Relaxed surfaces of NaIrO3 (Cmcm)

Miller indices refer to the conventional cell with roughly a = 3.1 Å, b = 10.2 Å, c = 7.1 Å. A slab's termination, or an adsorbate's site, needn't be the most stable one. Unless it was free, the lattice is the bulk crystal's, which may come from another functional.

A (010) slab with O added as an adsorbate (8 Ir, 8 Na and 25 O atoms), relaxed in RPBE with the first 22 atoms held:
41
Lattice="6.2476 0 0 0 7.2926 0 0 0 25.5307" pbc="T T F"
Na 3.119 1.823 6.635
Na 1.525 5.469 6.607
O 1.585 0.316 7.61
O 1.585 3.33 7.61
O 4.674 0.405 7.694
O 4.674 3.241 7.694
O 3.164 5.469 8.155
O 6.208 5.469 8.184
Ir 6.243 0.006 8.836
Ir 6.243 3.64 8.836
Ir 3.135 3.665 8.878
Ir 3.135 7.274 8.878
O 0.054 1.823 9.554
O 3.082 1.823 9.561
O 1.55 4.047 10.04
O 1.55 6.892 10.04
O 4.706 4.008 10.067
O 4.706 6.93 10.067
Na 1.565 1.823 11.466
Na 4.689 1.823 11.475
Na 3.123 5.469 11.565
Na 6.246 5.469 11.556
O 0 0.362 12.955
O 3.146 0.38 12.992
O 6.226 3.241 12.987
O 3.13 3.256 12.987
O 1.567 5.457 13.455
O 4.685 5.462 13.456
Ir 1.546 0.008 14.16
Ir 1.547 3.625 14.163
Ir 4.68 3.648 14.195
Ir 4.73 7.288 14.196
O 1.582 1.809 14.886
O 4.682 1.815 14.86
O 0.003 4.029 15.345
O 0.021 6.876 15.329
O 3.091 4.007 15.39
O 3.131 6.903 15.389
Na 3.187 1.986 16.584
Na 1.338 5.453 16.613
O 3.081 6.998 16.811

A (010) slab with O added as an adsorbate (8 Ir, 8 Na and 25 O atoms), relaxed in RPBE with the first 22 atoms held:
41
Lattice="6.2476 0 0 0 7.2926 0 0 0 25.5307" pbc="T T F"
Na 3.119 1.823 6.635
Na 1.525 5.469 6.607
O 1.585 0.316 7.61
O 1.585 3.33 7.61
O 4.674 0.405 7.694
O 4.674 3.241 7.694
O 3.164 5.469 8.155
O 6.208 5.469 8.184
Ir 6.243 0.006 8.836
Ir 6.243 3.64 8.836
Ir 3.135 3.665 8.878
Ir 3.135 7.274 8.878
O 0.054 1.823 9.554
O 3.082 1.823 9.561
O 1.55 4.047 10.04
O 1.55 6.892 10.04
O 4.706 4.008 10.067
O 4.706 6.93 10.067
Na 1.565 1.823 11.466
Na 4.689 1.823 11.475
Na 3.123 5.469 11.565
Na 6.246 5.469 11.556
O 3.12 0.366 12.95
O 6.224 0.375 12.978
O 3.145 3.25 12.991
O 6.24 3.277 12.98
O 1.596 5.461 13.473
O 4.647 5.466 13.469
Ir 1.565 0.009 14.151
Ir 1.565 3.622 14.166
Ir 4.703 3.652 14.203
Ir 4.647 7.29 14.186
O 4.699 1.823 14.843
O 1.558 1.816 14.878
O 0.029 4.065 15.333
O 3.117 3.963 15.419
O 3.096 6.943 15.389
O 6.234 6.957 15.379
Na 3.176 1.753 16.5
Na 1.685 5.414 16.562
O 0.029 7.09 16.757

A (010) slab with O2H added as an adsorbate (1 H, 8 Ir, 8 Na and 26 O atoms), relaxed in RPBE with the first 22 atoms held:
43
Lattice="6.2476 0 0 0 7.2926 0 0 0 25.5307" pbc="T T F"
Na 3.119 1.823 6.635
Na 1.525 5.469 6.607
O 1.585 0.316 7.61
O 1.585 3.33 7.61
O 4.674 0.405 7.694
O 4.674 3.241 7.694
O 3.164 5.469 8.155
O 6.208 5.469 8.184
Ir 6.243 0.006 8.836
Ir 6.243 3.64 8.836
Ir 3.135 3.665 8.878
Ir 3.135 7.274 8.878
O 0.054 1.823 9.554
O 3.082 1.823 9.561
O 1.55 4.047 10.04
O 1.55 6.892 10.04
O 4.706 4.008 10.067
O 4.706 6.93 10.067
Na 1.565 1.823 11.466
Na 4.689 1.823 11.475
Na 3.123 5.469 11.565
Na 6.246 5.469 11.556
O 3.143 0.373 12.994
O 6.222 0.391 13.006
O 6.229 3.248 12.971
O 3.144 3.266 12.956
O 1.56 5.472 13.42
O 4.686 5.471 13.481
Ir 1.563 3.638 14.143
Ir 4.685 0 14.216
Ir 4.686 3.642 14.175
Ir 1.554 7.292 14.179
O 1.59 1.826 14.804
O 4.652 1.828 14.908
O 0.019 4.019 15.343
O 3.111 4.043 15.321
O 0.021 6.88 15.341
O 3.092 6.926 15.393
Na 3.03 1.981 16.713
Na 1.596 5.407 16.725
H 0.176 3.058 16.801
O 0.53 2.583 17.615
O 1.611 3.406 18.024

A (010) slab (8 Ir, 8 Na and 24 O atoms), relaxed in RPBE with the first 22 atoms held:
40
Lattice="6.2476 0 0 0 7.2926 0 0 0 25.5307" pbc="T T F"
Na 3.119 1.823 6.635
Na 1.525 5.469 6.607
O 1.585 0.316 7.61
O 1.585 3.33 7.61
O 4.674 0.405 7.694
O 4.674 3.241 7.694
O 3.164 5.469 8.155
O 6.208 5.469 8.184
Ir 6.243 0.006 8.836
Ir 6.243 3.64 8.836
Ir 3.135 3.665 8.878
Ir 3.135 7.274 8.878
O 0.054 1.823 9.554
O 3.082 1.823 9.561
O 1.55 4.047 10.04
O 1.55 6.892 10.04
O 4.706 4.008 10.067
O 4.706 6.93 10.067
Na 1.565 1.823 11.466
Na 4.689 1.823 11.475
Na 3.123 5.469 11.565
Na 6.246 5.469 11.556
O 3.143 0.396 12.991
O 6.237 0.361 12.967
O 3.142 3.245 12.99
O 6.237 3.279 12.966
O 1.607 5.467 13.476
O 4.642 5.466 13.471
Ir 1.559 0.016 14.154
Ir 1.559 3.624 14.153
Ir 4.699 3.651 14.196
Ir 4.699 7.281 14.197
O 4.729 1.82 14.834
O 1.53 1.82 14.884
O 0.018 4.048 15.338
O 0.019 6.885 15.339
O 3.111 3.962 15.417
O 3.11 6.97 15.418
Na 3.176 1.819 16.42
Na 1.572 5.466 16.395
